Relaxed point defects in HgSe31ZnMg30 (P4mm)

Each is one defect in a periodic cell, named by the atoms that it adds and removes. Nearby atoms may have rearranged, and its site needn't be the most stable one. Unless it was free, the lattice is the bulk crystal's, which may come from another functional.

Zn in place of one Hg atom (Mg30Se31Zn2, charge -4, atomic moments summing to 0.8 μB), loosely relaxed in r2SCAN+rVV10:
63
Lattice="0 0 10.8921 10.9035 0 0 0 10.9035 0" pbc="T T T"
Mg 10.871 2.635 0.014
Mg 5.434 2.715 0.01
Se 8.106 2.792 0.015
Mg 2.711 5.436 0.008
Se 5.427 5.432 0.011
Mg 8.156 5.441 0.02
Se 10.896 5.462 0.017
Se 2.789 8.109 0.012
Se 8.085 8.086 0.016
Mg 5.438 8.161 0.018
Mg 2.622 10.875 0.004
Se 5.463 10.898 0.016
Mg 10.869 8.295 0.087
Mg 8.287 10.875 0.093
Mg 2.658 2.658 2.717
Mg 8.232 2.663 2.724
Se 5.443 2.761 2.743
Se 2.76 5.445 2.741
Mg 5.449 5.45 2.725
Mg 10.899 5.452 2.736
Mg 2.662 8.234 2.72
Mg 8.237 8.238 2.732
Mg 5.452 10.9 2.734
Se 10.9 2.805 2.756
Se 8.137 5.451 2.752
Se 5.45 8.137 2.751
Se 10.9 8.089 2.774
Se 2.806 10.901 2.753
Se 8.09 10.9 2.777
Se 5.472 0.003 5.427
Mg 8.242 0.003 5.448
Mg 10.902 2.693 5.422
Se 0.002 5.472 5.431
Mg 2.707 5.45 5.45
Se 5.451 5.452 5.449
Mg 0.005 8.239 5.445
Mg 2.696 10.901 5.416
Se 2.746 2.744 5.454
Mg 5.451 2.707 5.452
Se 8.16 2.75 5.456
Mg 8.2 5.459 5.458
Se 2.752 8.158 5.454
Mg 5.461 8.201 5.457
Se 8.168 8.167 5.47
Se 0.017 0.013 5.571
Se 10.899 2.926 8.118
Se 2.933 10.897 8.115
Mg 5.502 0.001 8.153
Se 8.061 0.01 8.158
Zn 0.119 0.095 8.176
Mg 2.681 2.68 8.186
Mg 8.223 2.687 8.199
Se 5.454 2.771 8.166
Mg 0.003 5.492 8.155
Se 2.771 5.453 8.166
Mg 5.456 5.453 8.183
Se 8.136 5.457 8.167
Se 0.011 8.05 8.154
Se 5.458 8.132 8.165
Mg 2.691 8.218 8.195
Mg 8.233 8.231 8.208
Zn 10.862 10.881 10.577
Se 2.755 2.754 10.889

Zn in place of one Hg atom (Mg30Se31Zn2, charge +1, atomic moments summing to 0.3 μB), relaxed in r2SCAN+rVV10:
63
Lattice="0 0 10.8921 10.9035 0 0 0 10.9035 0" pbc="T T T"
Mg 2.716 2.717 2.693
Se 5.447 2.709 2.679
Mg 8.177 2.715 2.691
Se 10.9 2.651 2.662
Se 2.708 5.447 2.679
Mg 5.447 5.448 2.696
Se 8.185 5.445 2.679
Mg 10.897 5.445 2.699
Mg 2.714 8.177 2.691
Se 5.445 8.184 2.679
Mg 8.175 8.176 2.69
Se 10.895 8.247 2.66
Zn 0.001 10.902 2.744
Se 2.655 10.9 2.662
Mg 5.447 10.897 2.698
Se 8.243 10.895 2.661
Se 2.716 2.716 5.412
Mg 5.445 2.725 5.412
Se 8.179 2.712 5.41
Mg 10.898 2.709 5.411
Mg 2.724 5.446 5.412
Se 5.445 5.445 5.412
Mg 8.165 5.444 5.411
Se 10.897 5.445 5.409
Se 2.712 8.179 5.41
Mg 5.444 8.165 5.411
Se 8.176 8.177 5.409
Mg 10.894 8.177 5.413
Mg 2.709 10.899 5.411
Se 5.444 10.897 5.41
Mg 8.177 10.895 5.413
Se 10.894 10.894 5.392
Zn 10.897 10.895 8.002
Mg 2.711 2.712 8.132
Se 5.445 2.708 8.144
Mg 8.179 2.712 8.131
Se 2.708 5.446 8.144
Mg 5.444 5.444 8.128
Se 8.181 5.443 8.143
Mg 10.897 5.446 8.125
Mg 2.711 8.178 8.131
Se 5.442 8.182 8.144
Mg 8.174 8.174 8.13
Mg 5.447 10.898 8.125
Se 10.898 2.656 8.173
Se 10.893 8.244 8.17
Se 2.651 10.898 8.174
Se 8.248 10.894 8.172
Se 2.684 2.684 10.859
Mg 5.449 2.725 10.857
Se 8.213 2.68 10.859
Mg 10.899 2.793 10.86
Mg 2.725 5.45 10.857
Se 5.446 5.446 10.858
Mg 8.166 5.444 10.858
Se 10.897 5.447 10.861
Mg 10.896 8.099 10.858
Se 2.68 8.213 10.859
Mg 5.444 8.166 10.858
Se 8.21 8.21 10.858
Mg 2.792 10.899 10.861
Se 5.446 10.897 10.859
Mg 8.098 10.896 10.859

Zn in place of one Hg atom (Mg30Se31Zn2, charge -1, atomic moments summing to 0.5 μB), relaxed in r2SCAN+rVV10:
63
Lattice="0 0 10.8921 10.9035 0 0 0 10.9035 0" pbc="T T T"
Zn 10.857 10.854 1.368
Se 2.733 0 2.673
Mg 5.446 0.001 2.698
Se 0 2.734 2.674
Mg 2.693 2.693 2.722
Se 5.451 2.741 2.699
Mg 8.21 2.695 2.721
Mg 0.001 5.445 2.699
Se 2.741 5.451 2.699
Mg 5.453 5.453 2.711
Se 8.163 5.453 2.701
Se -0.001 8.151 2.69
Mg 2.695 8.21 2.721
Se 5.453 8.163 2.701
Mg 8.211 8.211 2.721
Se 8.154 10.902 2.69
Mg 2.674 0.003 5.4
Se 5.459 0.004 5.412
Mg 8.235 0.004 5.406
Mg 0.003 2.675 5.401
Se 2.736 2.736 5.438
Mg 5.455 2.719 5.431
Se 8.175 2.736 5.436
Se 0.004 5.459 5.414
Mg 2.719 5.455 5.431
Se 5.455 5.455 5.428
Mg 8.191 5.457 5.43
Mg 0.004 8.235 5.406
Se 2.735 8.176 5.436
Mg 5.457 8.191 5.43
Se 8.178 8.178 5.439
Se 0.001 0.001 5.555
Zn 0.023 0.025 8.09
Mg 5.467 0.005 8.137
Mg 0.005 5.468 8.137
Mg 5.457 5.458 8.148
Se 2.801 0.001 8.167
Se 8.143 0.009 8.198
Mg 2.706 2.706 8.153
Mg 8.205 2.714 8.153
Se 0.001 2.801 8.167
Se 5.458 2.751 8.166
Se 2.75 5.457 8.165
Se 8.164 5.459 8.165
Se 0.009 8.144 8.199
Mg 2.714 8.205 8.153
Se 5.459 8.162 8.164
Mg 8.207 8.207 8.154
Mg 2.756 0.001 10.857
Se 5.446 0.001 10.877
Se 2.698 2.698 10.88
Mg 5.451 2.716 10.879
Se 8.208 2.698 10.883
Mg 0.001 2.755 10.857
Se 0.001 5.446 10.876
Se 5.45 5.45 10.878
Mg 8.184 5.45 10.882
Mg 2.716 5.45 10.879
Mg 10.899 8.116 10.885
Se 2.698 8.208 10.883
Mg 5.45 8.184 10.882
Se 8.197 8.197 10.881
Mg 8.117 10.898 10.886

Zn in place of one Hg atom (Mg30Se31Zn2, charge -3, atomic moments summing to 0.4 μB), relaxed in r2SCAN+rVV10:
63
Lattice="0 0 10.8921 10.9035 0 0 0 10.9035 0" pbc="T T T"
Mg 0.032 2.701 0.045
Mg 5.467 2.725 0.019
Se 8.158 2.725 0.025
Mg 8.141 5.389 0.031
Mg 2.682 5.491 0.002
Se 5.386 5.451 0.014
Se 10.889 5.459 0.014
Se 8.018 8.034 0.031
Mg 5.359 8.178 0.022
Se 5.47 10.901 0.019
Mg 10.711 8.234 0.073
Mg 8.185 10.754 0.189
Se 2.787 0.02 2.698
Mg 5.451 0 2.747
Mg 8.247 2.641 2.737
Mg 2.676 2.687 2.724
Se 5.453 2.759 2.741
Se 2.747 5.469 2.721
Mg 5.439 5.452 2.735
Mg 10.889 5.453 2.742
Se 5.413 8.144 2.746
Mg 2.626 8.252 2.722
Se 0.012 2.803 2.756
Se 8.127 5.429 2.755
Se 10.865 8.099 2.752
Mg 8.197 8.203 2.757
Se 8.09 10.877 2.809
Mg 2.725 0.019 5.385
Mg 0.017 2.7 5.423
Se 0.005 5.468 5.439
Mg 2.71 5.471 5.441
Se 2.731 8.182 5.448
Mg 10.886 8.225 5.436
Se 5.493 0.006 5.458
Mg 5.473 2.716 5.457
Se 8.181 2.728 5.471
Se 2.764 2.757 5.451
Mg 8.197 5.44 5.466
Se 5.449 5.457 5.458
Mg 5.439 8.199 5.459
Se 8.152 8.157 5.483
Mg 8.269 10.889 5.473
Se 0.055 0.007 5.559
Zn 0.296 0.047 8.07
Se 2.995 0.016 8.116
Se 0.029 2.877 8.136
Mg 5.584 0.004 8.177
Mg 2.727 2.713 8.168
Mg 8.25 2.684 8.203
Se 5.49 2.765 8.182
Se 8.146 5.433 8.182
Mg 0.008 5.463 8.154
Se 2.773 5.47 8.174
Mg 5.468 5.456 8.184
Se 10.902 8.038 8.158
Se 5.451 8.143 8.178
Mg 2.685 8.229 8.172
Mg 8.219 8.192 8.213
Se 8.191 10.894 8.235
Zn 10.71 10.888 10.41
Mg 2.697 0.092 10.83
Se 2.773 2.77 10.884
Se 2.644 8.261 10.889

Zn in place of one Se atom (HgMg30Se30Zn2, charge +2), relaxed in r2SCAN+rVV10:
63
Lattice="0 0 10.8921 10.9035 0 0 0 10.9035 0" pbc="T T T"
Mg 5.44 2.733 0.005
Se 5.433 5.448 0.003
Mg 2.727 5.454 0.016
Mg 5.439 8.162 0.007
Se 8.194 8.221 0.004
Se 5.361 10.899 0.045
Se 2.672 2.657 0.062
Se 2.672 8.248 0.056
Hg 10.808 0.012 0.828
Se 8.259 0 2.659
Se 0.046 2.721 2.686
Se 5.406 2.662 2.715
Mg 8.215 2.693 2.729
Mg 2.731 2.86 2.742
Se 8.175 5.446 2.706
Mg 0.014 5.456 2.725
Se 2.76 5.457 2.728
Mg 5.476 5.452 2.734
Mg 2.718 8.069 2.746
Se 0.043 8.167 2.686
Se 5.401 8.239 2.721
Mg 8.221 8.209 2.73
Mg 5.689 10.901 2.738
Zn 1.545 0.034 3.012
Se 0.078 0.003 5.316
Se 2.733 2.674 5.428
Mg 5.467 2.73 5.448
Se 8.19 2.708 5.44
Mg 10.899 2.714 5.416
Se 5.45 5.451 5.448
Mg 8.185 5.453 5.437
Se 2.722 8.231 5.44
Mg 5.464 8.171 5.449
Se 8.193 8.193 5.438
Mg 10.898 8.186 5.406
Se 5.431 10.902 5.424
Mg 8.223 10.901 5.382
Se 0.021 5.445 5.467
Mg 2.739 5.454 5.463
Mg 2.784 10.902 5.686
Zn 0.018 10.902 7.811
Mg 10.898 5.454 8.137
Se 0.013 2.578 8.21
Mg 2.724 2.717 8.187
Se 5.44 2.705 8.184
Mg 8.182 2.714 8.158
Se 2.709 5.445 8.19
Mg 5.463 5.446 8.162
Se 8.199 5.448 8.172
Mg 2.723 8.177 8.188
Se 5.44 8.19 8.183
Mg 8.18 8.182 8.16
Se 0.006 8.322 8.212
Mg 5.468 10.9 8.158
Se 8.248 10.898 8.184
Se 2.655 10.9 8.263
Se 0 5.45 10.843
Mg 2.76 0 10.884
Se 8.202 2.678 10.888
Mg 10.889 2.877 10.871
Mg 8.153 5.451 10.887
Mg 10.884 8.032 10.881
Mg 7.943 10.9 10.853

Zn in place of one Se atom (HgMg30Se30Zn2, charge +4), loosely relaxed in r2SCAN+rVV10:
63
Lattice="0 0 10.8921 10.9035 0 0 0 10.9035 0" pbc="T T T"
Mg 5.493 2.746 0.015
Se 8.257 2.674 0.033
Mg 2.775 5.46 0.009
Se 5.45 5.451 0.039
Mg 8.174 5.45 0.002
Mg 0.019 7.989 0.005
Mg 5.499 8.156 0.014
Se 8.259 8.222 0.035
Se 5.46 0.001 0.1
Se 2.698 2.56 0.105
Se 0.053 5.45 0.058
Se 2.707 8.337 0.088
Se 0.128 2.44 2.67
Se 5.419 2.669 2.733
Mg 8.194 2.725 2.743
Se 2.694 5.454 2.717
Se 8.261 5.451 2.723
Se 5.421 8.237 2.734
Mg 8.2 8.173 2.742
Se 0.154 8.506 2.66
Se 8.252 10.897 2.688
Mg 5.704 0.003 2.784
Mg 2.775 2.912 2.755
Mg 0.015 5.407 2.769
Mg 5.496 5.453 2.757
Mg 2.776 7.998 2.753
Zn 10.654 0.009 3.014
Se 5.417 0.001 5.405
Se 2.743 2.661 5.401
Se 8.232 2.698 5.438
Se 0.044 5.452 5.43
Se 2.743 8.243 5.403
Se 8.237 8.196 5.436
Se 0.08 10.901 5.45
Mg 0.03 2.725 5.478
Mg 5.493 2.739 5.476
Mg 8.195 5.449 5.472
Mg 2.767 5.451 5.481
Se 5.466 5.451 5.452
Mg 0.032 8.177 5.464
Mg 5.496 8.165 5.473
Mg 8.173 10.896 5.472
Mg 2.763 0 5.674
Zn 10.803 0.001 7.931
Mg 5.461 0.005 8.141
Se 2.701 0.006 8.188
Se 0.036 2.595 8.232
Mg 2.755 2.723 8.173
Se 5.464 2.714 8.204
Mg 8.192 2.733 8.174
Mg 0.011 5.45 8.156
Se 2.707 5.449 8.214
Se 8.238 5.449 8.197
Mg 5.483 5.452 8.179
Mg 2.758 8.183 8.173
Se 5.464 8.193 8.2
Mg 8.195 8.162 8.172
Se 0.037 8.311 8.234
Se 8.233 10.895 8.205
Mg 3.001 0.001 10.656
Hg 0.048 0 10.823
Mg 0.016 2.913 10.89
Mg 8.001 10.898 10.873

Zn in place of one Se atom (HgMg30Se30Zn2, charge -2), relaxed in r2SCAN+rVV10:
63
Lattice="0 0 10.8921 10.9035 0 0 0 10.9035 0" pbc="T T T"
Mg 8.175 5.464 0.018
Mg 10.854 8.107 0.022
Se 2.698 8.209 0.016
Mg 5.43 8.234 0.033
Se 8.15 8.164 0.006
Mg 8.453 10.897 0.051
Hg 0.36 10.844 0.962
Mg 2.848 2.641 2.588
Zn 2.463 10.846 2.589
Se 7.996 0.006 2.739
Se 0.041 2.709 2.666
Mg 8.231 2.661 2.713
Se 5.526 2.862 2.711
Se 2.726 5.448 2.721
Se 8.14 5.438 2.724
Mg 10.88 5.385 2.705
Mg 5.432 5.519 2.727
Se 10.779 7.994 2.713
Se 5.371 8.213 2.74
Mg 8.145 8.236 2.74
Mg 5.253 0.141 2.751
Mg 2.536 8.207 2.864
Mg 2.733 10.758 5.238
Mg 0.035 2.639 5.38
Se 2.746 2.688 5.417
Mg 5.469 2.724 5.424
Mg 2.724 5.397 5.436
Mg 8.189 5.436 5.426
Mg 10.893 8.193 5.385
Mg 8.224 10.885 5.387
Se 5.456 0.007 5.521
Se 8.207 2.717 5.453
Se 10.898 5.402 5.462
Se 5.463 5.456 5.466
Mg 5.431 8.192 5.453
Se 8.161 8.157 5.474
Se 0.013 10.871 5.482
Se 2.711 8.069 5.571
Zn 10.849 10.877 7.956
Mg 2.722 2.722 8.113
Mg 10.902 5.436 8.144
Se 2.644 0.011 8.236
Mg 5.446 0.019 8.177
Se 8.223 0.002 8.195
Se 0 2.684 8.19
Mg 8.195 2.706 8.161
Se 5.465 2.753 8.154
Se 2.719 5.458 8.151
Mg 5.435 5.474 8.169
Se 8.168 5.45 8.166
Mg 2.687 8.197 8.223
Se 5.441 8.187 8.191
Mg 8.162 8.199 8.188
Se 10.872 8.19 8.211
Se 5.556 0.042 10.832
Se 2.753 2.881 10.774
Se 10.894 5.447 10.84
Mg 2.973 0.193 10.877
Se 8.21 2.749 10.873
Mg 0.017 2.789 10.868
Mg 5.488 2.762 10.887
Mg 2.737 5.53 10.883
Se 5.459 5.496 10.877

Zn in place of one Se atom (HgMg30Se30Zn2, charge -4), loosely relaxed in r2SCAN+rVV10:
63
Lattice="0 0 10.8921 10.9035 0 0 0 10.9035 0" pbc="T T T"
Mg 8.185 5.382 0.003
Se 10.897 5.406 0.005
Se 8.04 8.054 0.006
Se 2.696 8.193 0.003
Mg 5.375 8.209 0.031
Mg 10.74 8.07 0.149
Mg 8.402 10.744 0.065
Hg 0.254 10.701 0.676
Zn 2.338 0.001 2.481
Mg 2.872 2.635 2.545
Mg 5.225 0.144 2.716
Mg 8.278 2.615 2.683
Se 0.058 2.656 2.675
Se 5.574 2.852 2.682
Mg 10.899 5.334 2.746
Se 2.75 5.443 2.706
Se 8.139 5.412 2.714
Mg 5.441 5.507 2.707
Se 5.372 8.198 2.744
Mg 8.159 8.224 2.738
Se 10.771 7.915 2.839
Se 7.988 10.879 2.767
Mg 2.487 8.273 2.859
Mg 2.623 10.767 5.188
Se 5.425 0.004 5.424
Mg 0.049 2.598 5.378
Se 2.776 2.727 5.382
Mg 5.478 2.705 5.398
Se 8.19 2.721 5.419
Mg 2.702 5.412 5.422
Mg 8.207 5.429 5.419
Se 10.896 5.419 5.449
Se 5.468 5.458 5.435
Mg 8.264 10.878 5.417
Se 8.136 8.145 5.477
Mg 5.411 8.21 5.454
Mg 10.882 8.251 5.472
Se 2.708 8.064 5.563
Se 10.9 10.893 5.793
Se 2.87 0.045 8.112
Mg 5.472 0.032 8.141
Mg 2.734 2.747 8.057
Mg 8.25 2.693 8.125
Se 5.505 2.786 8.128
Se 0.022 2.96 8.056
Se 2.764 5.496 8.137
Se 8.093 0.001 8.178
Mg 0.015 5.54 8.16
Mg 5.449 5.488 8.156
Se 8.149 5.455 8.157
Se 5.442 8.171 8.178
Mg 8.177 8.218 8.19
Mg 2.664 8.261 8.214
Se 10.866 8.149 8.272
Zn 0.035 0.276 8.81
Mg 0.16 2.625 10.733
Se 2.846 2.946 10.717
Mg 2.859 0.297 10.757
Se 8.271 2.67 10.847
Se 5.504 0.027 10.876
Mg 5.537 2.737 10.855
Se 5.476 5.463 10.87
Mg 2.736 5.55 10.861

Zn in place of one Se atom (HgMg30Se30Zn2, charge +1, atomic moments summing to 0.3 μB), relaxed in r2SCAN+rVV10:
63
Lattice="0 0 10.8921 10.9035 0 0 0 10.9035 0" pbc="T T T"
Mg 5.431 2.728 0.016
Se 8.17 2.721 0.009
Se 5.421 5.447 0.01
Mg 8.142 5.449 0.005
Mg 2.718 5.45 0.018
Se 2.683 8.222 0.046
Mg 5.435 8.165 0.014
Se 8.165 8.175 0.009
Se 5.399 10.899 0.047
Se 2.68 2.675 0.055
Hg 10.873 10.902 0.775
Se 8.224 0 2.702
Se 0.051 2.743 2.688
Se 5.403 2.673 2.734
Mg 8.222 2.681 2.736
Se 8.17 5.448 2.719
Mg 0.012 5.457 2.721
Se 2.761 5.458 2.732
Mg 5.475 5.452 2.74
Se 0.053 8.159 2.68
Se 5.407 8.229 2.734
Mg 8.231 8.221 2.732
Zn 1.776 0.024 2.829
Mg 2.732 2.853 2.765
Mg 2.73 8.074 2.763
Mg 5.647 10.902 2.759
Se 0.044 0.003 5.327
Mg 8.217 0 5.396
Mg 10.896 2.701 5.41
Mg 8.181 5.453 5.443
Se 8.185 8.181 5.445
Mg 10.897 8.203 5.396
Se 5.432 10.902 5.446
Mg 2.757 0.003 5.527
Se 2.724 2.724 5.46
Mg 5.455 2.727 5.462
Se 8.181 2.725 5.45
Se 0.009 5.449 5.47
Mg 2.73 5.456 5.478
Se 5.45 5.452 5.458
Se 2.719 8.186 5.462
Mg 5.455 8.175 5.46
Zn 10.901 0.004 7.805
Mg 10.893 5.455 8.138
Se 10.9 2.596 8.215
Mg 2.713 2.714 8.196
Se 5.436 2.712 8.192
Mg 8.174 2.71 8.172
Se 2.704 5.446 8.202
Mg 5.452 5.446 8.173
Se 8.186 5.448 8.175
Mg 2.716 8.182 8.191
Se 5.436 8.183 8.189
Mg 8.175 8.187 8.17
Se 10.899 8.308 8.209
Se 2.649 10.902 8.223
Mg 5.455 10.9 8.168
Se 8.215 10.897 8.176
Se 10.899 5.448 10.841
Mg 10.866 2.854 10.879
Mg 10.864 8.048 10.875
Mg 2.768 10.899 10.869
Mg 8.089 10.899 10.869

Zn in place of one Se atom (HgMg30Se30Zn2, charge +3, atomic moments summing to 0.4 μB), loosely relaxed in r2SCAN+rVV10:
63
Lattice="0 0 10.8921 10.9035 0 0 0 10.9035 0" pbc="T T T"
Mg 5.475 2.743 0.009
Se 8.232 2.689 0
Mg 2.761 5.457 0.008
Se 5.441 5.451 0.017
Mg 5.482 8.157 0.009
Se 8.235 8.218 0.006
Se 5.486 -0.001 0.077
Se 2.677 2.582 0.088
Se 2.681 8.313 0.079
Hg 0.137 0.014 0.278
Se 8.393 0.001 2.679
Se 5.412 2.639 2.716
Se 0.046 2.695 2.7
Mg 8.205 2.734 2.729
Mg 2.722 2.89 2.74
Se 2.757 5.45 2.716
Mg 5.488 5.453 2.745
Se 8.189 5.451 2.71
Mg 2.723 8.012 2.742
Se 0.055 8.211 2.709
Mg 8.212 8.171 2.73
Se 5.415 8.262 2.719
Mg 5.796 0 2.763
Mg 0.006 5.457 2.762
Zn 0.07 0.006 2.989
Se 2.74 2.655 5.388
Se 8.202 2.708 5.436
Se 5.456 5.45 5.449
Mg 8.192 5.451 5.449
Se 2.737 8.248 5.392
Se 8.206 8.192 5.435
Se 0.076 10.9 5.449
Se 5.434 10.901 5.396
Mg 0.007 2.727 5.458
Mg 5.477 2.732 5.457
Se 0.039 5.445 5.468
Mg 2.754 5.449 5.465
Mg 0.009 8.168 5.454
Mg 5.479 8.166 5.459
Mg 8.219 10.9 5.456
Mg 2.758 10.901 5.672
Mg 5.489 0 8.142
Zn 10.864 0.003 8.102
Se 2.7 0 8.227
Se 0.026 2.602 8.219
Mg 2.736 2.719 8.165
Se 5.442 2.71 8.196
Mg 8.182 2.728 8.154
Se 2.716 5.447 8.199
Mg 5.476 5.45 8.168
Se 8.216 5.45 8.183
Mg 0.007 5.453 8.152
Mg 2.74 8.178 8.167
Se 5.445 8.193 8.195
Mg 8.184 8.173 8.157
Se 0.024 8.304 8.222
Se 8.231 10.899 8.182
Mg 2.99 10.901 10.736
Mg 8.065 0.001 10.841
Mg 10.889 2.919 10.875
Se 0.046 5.452 10.888
Mg 8.17 5.455 10.888
Mg 10.892 7.989 10.887

Zn in place of one Se atom (HgMg30Se30Zn2, charge -1, atomic moments summing to 0.3 μB), relaxed in r2SCAN+rVV10:
63
Lattice="0 0 10.8921 10.9035 0 0 0 10.9035 0" pbc="T T T"
Se 5.479 0.024 0.01
Mg 5.462 2.749 0.017
Mg 8.162 5.455 0.016
Mg 5.432 8.204 0.034
Se 8.149 8.158 0.007
Mg 8.385 10.894 0.056
Hg 0.277 10.878 0.859
Zn 2.413 10.88 2.573
Se 8.031 0.001 2.744
Se 0.029 2.728 2.667
Mg 2.776 2.74 2.675
Mg 8.221 2.663 2.724
Se 5.477 2.792 2.732
Se 8.156 5.447 2.726
Mg 10.887 5.431 2.703
Se 2.735 5.451 2.72
Mg 5.454 5.482 2.737
Se 10.85 8.09 2.686
Se 5.393 8.198 2.747
Mg 8.185 8.235 2.737
Mg 5.347 0.067 2.814
Mg 2.635 8.149 2.802
Mg 2.774 10.837 5.296
Mg 0.025 2.669 5.379
Se 2.741 2.72 5.448
Mg 5.467 2.724 5.448
Mg 2.73 5.425 5.449
Mg 8.189 5.44 5.435
Mg 0 8.203 5.377
Se 0.033 10.891 5.39
Mg 8.231 10.891 5.389
Se 5.47 0.002 5.542
Se 8.203 2.719 5.459
Se 0.002 5.429 5.458
Se 5.463 5.454 5.47
Se 2.722 8.118 5.517
Mg 5.448 8.183 5.463
Se 8.179 8.164 5.468
Zn 10.882 10.894 7.845
Mg 2.716 2.727 8.144
Mg 10.899 5.445 8.138
Se 2.633 0.003 8.194
Mg 5.464 0.011 8.205
Se 5.457 2.731 8.179
Mg 8.189 2.706 8.171
Se 10.9 2.661 8.197
Se 8.175 5.448 8.171
Se 2.718 5.453 8.159
Mg 5.444 5.464 8.178
Mg 2.698 8.182 8.195
Se 5.44 8.193 8.197
Mg 8.167 8.191 8.185
Se 10.882 8.235 8.201
Se 8.258 10.9 8.204
Mg 2.889 0.087 10.802
Se 2.727 2.801 10.828
Se 10.895 5.456 10.837
Se 8.186 2.741 10.888
Mg 10.89 2.828 10.874
Mg 2.734 5.484 10.875
Se 5.447 5.474 10.889
Mg 10.851 8.096 10.889
Se 2.701 8.176 10.887

Se in place of one Mg atom (HgMg29Se32Zn, charge +2), relaxed in r2SCAN+rVV10:
63
Lattice="0 0 10.8921 10.9035 0 0 0 10.9035 0" pbc="T T T"
Se 2.7 2.682 0.009
Se 8.205 2.678 0.016
Mg -0.001 2.856 0.009
Se 5.451 5.449 0.015
Mg 8.183 5.452 -0.001
Mg 0 8.054 0.008
Se 2.705 8.227 0.006
Se 8.199 8.22 0.01
Se 5.461 10.9 0.07
Hg 0.017 0.012 1.054
Se 2.767 0 2.699
Se 5.448 0.004 2.724
Se 8.118 -0.001 2.711
Se 5.451 2.648 2.718
Mg 2.665 2.732 2.746
Mg 8.241 2.737 2.746
Se 0.001 2.789 2.697
Se 8.115 5.448 2.711
Se 2.787 5.457 2.706
Mg 5.452 5.452 2.73
Mg 10.902 5.455 2.719
Se 10.901 8.112 2.689
Mg 2.657 8.175 2.738
Mg 8.242 8.167 2.741
Se 5.454 8.261 2.711
Se -0.001 0.006 5.326
Mg 2.658 0.012 5.433
Se 5.441 0.006 5.357
Mg 8.242 0.005 5.443
Mg -0.001 2.698 5.411
Mg 2.71 5.459 5.448
Se 5.45 5.457 5.427
Mg 8.189 5.459 5.449
Se 2.725 8.192 5.449
Mg 10.899 8.211 5.398
Se 2.729 2.734 5.455
Se 8.168 2.725 5.458
Mg 5.445 2.76 5.477
Se 10.902 5.452 5.487
Mg 5.448 8.15 5.475
Se 8.17 8.19 5.452
Zn 10.902 0.001 7.749
Mg 5.46 0.001 8.141
Mg 0.004 5.458 8.14
Se 2.763 0.007 8.18
Se 10.9 2.527 8.243
Mg 2.708 2.723 8.168
Se 5.456 2.705 8.183
Mg 8.194 2.719 8.174
Se 2.714 5.451 8.18
Mg 5.452 5.453 8.157
Se 8.192 5.453 8.182
Mg 2.713 8.187 8.165
Se 5.452 8.201 8.176
Mg 8.195 8.183 8.168
Se 0.002 8.377 8.239
Se 8.157 10.9 8.193
Mg 2.826 0.002 10.842
Se 0.001 5.451 10.819
Mg 8.102 10.901 10.85
Mg 5.452 2.76 10.869
Mg 2.723 5.456 10.883
Mg 5.453 8.142 10.865

Se in place of one Mg atom (HgMg29Se32Zn, charge +4), loosely relaxed in r2SCAN+rVV10:
63
Lattice="0 0 10.8921 10.9035 0 0 0 10.9035 0" pbc="T T T"
Se 2.84 0.023 2.625
Hg 10.898 0.012 2.634
Se 0.007 2.619 2.601
Se 0 8.278 2.603
Se 8.071 10.886 2.613
Se 5.442 2.739 2.665
Mg 8.135 2.737 2.714
Mg 2.757 2.769 2.73
Mg 10.892 5.441 2.706
Se 2.676 5.455 2.651
Mg 5.462 5.454 2.713
Se 8.221 5.452 2.663
Mg 2.751 8.143 2.743
Se 5.424 8.168 2.661
Mg 8.125 8.158 2.715
Mg 5.479 0.001 2.787
Se 2.695 2.684 5.415
Mg 5.45 2.739 5.414
Se 8.186 2.696 5.41
Mg 10.881 2.706 5.443
Se 0.004 5.445 5.404
Se 5.433 5.446 5.416
Mg 8.161 5.445 5.417
Mg 2.73 5.451 5.421
Se 2.691 8.217 5.416
Mg 5.444 8.154 5.414
Se 8.179 8.195 5.414
Mg 10.877 8.18 5.449
Se 0.015 10.892 5.439
Se 5.424 10.899 5.43
Mg 8.174 10.897 5.416
Mg 2.725 10.898 5.45
Zn 10.837 0 7.885
Mg 5.481 10.9 8.049
Mg 2.705 2.747 8.108
Mg 8.146 2.729 8.119
Mg 5.446 5.448 8.113
Mg 10.878 5.45 8.113
Mg 2.702 8.151 8.105
Mg 8.144 8.162 8.124
Se 10.885 2.585 8.228
Se 5.416 2.699 8.162
Se 2.681 5.449 8.18
Se 8.194 5.445 8.165
Se 5.411 8.195 8.163
Se 10.883 8.321 8.226
Se 2.623 10.898 8.247
Se 8.215 10.895 8.242
Mg 10.87 2.901 10.833
Mg 10.851 8.001 10.832
Se 5.287 10.894 10.819
Se 2.688 2.635 10.872
Se 8.204 2.636 10.871
Mg 5.488 2.811 10.857
Mg 2.767 5.438 10.86
Mg 8.163 5.45 10.86
Se 0.036 5.453 10.861
Se 5.438 5.452 10.858
Mg 5.487 8.09 10.858
Se 2.677 8.275 10.873
Se 8.199 8.266 10.872
Se 2.875 10.895 10.868
Mg 8.181 10.902 10.872
